Relaxed surfaces of ZnNi3O4 (Pm-3m)

Miller indices refer to the conventional cell with roughly a = 4.2 Å. A slab's termination, or an adsorbate's site, needn't be the most stable one. Unless it was free, the lattice is the bulk crystal's, which may come from another functional.

A (100) slab (18 Ni, 24 O and 6 Zn atoms), relaxed in r2SCAN+U with the first 16 atoms held:
48
Lattice="5.9427 0 0 0 5.9471 0 0 0 24.4892" pbc="T T F"
Ni 2.967 0 11.194
Zn 5.938 0 11.194
O 1.481 1.487 11.194
O 4.453 1.487 11.194
Zn 2.967 2.974 11.194
Ni 5.938 2.974 11.194
O 1.481 4.46 11.194
O 4.453 4.46 11.194
O 2.965 0 13.296
O 5.936 0 13.296
Ni 1.479 1.487 13.296
Ni 4.45 1.487 13.296
O 2.965 2.974 13.296
O 5.936 2.974 13.296
Ni 1.479 4.46 13.296
Ni 4.45 4.46 13.296
Zn 0.001 0 7.001
Ni 2.975 0 7.036
O 1.487 1.486 6.993
O 4.459 1.487 6.993
Ni 0.004 2.974 7.036
Zn 2.973 2.974 7.001
O 1.487 4.461 6.993
O 4.459 4.46 6.993
O 2.968 0 9.092
O 5.94 0 9.096
Ni 1.483 1.487 9.085
Ni 4.454 1.487 9.085
O 2.969 2.974 9.096
O 5.939 2.974 9.092
Ni 1.483 4.46 9.085
Ni 4.454 4.46 9.085
Ni 2.963 0 15.397
Zn 5.934 0 15.419
O 1.477 1.486 15.393
O 4.449 1.487 15.393
Zn 2.962 2.974 15.419
Ni 5.934 2.974 15.397
O 1.477 4.461 15.393
O 4.449 4.46 15.393
O 2.958 0 17.466
O 5.93 0 17.519
Ni 1.472 1.488 17.458
Ni 4.443 1.486 17.458
O 2.959 2.974 17.519
O 5.929 2.974 17.466
Ni 1.472 4.459 17.458
Ni 4.443 4.461 17.458
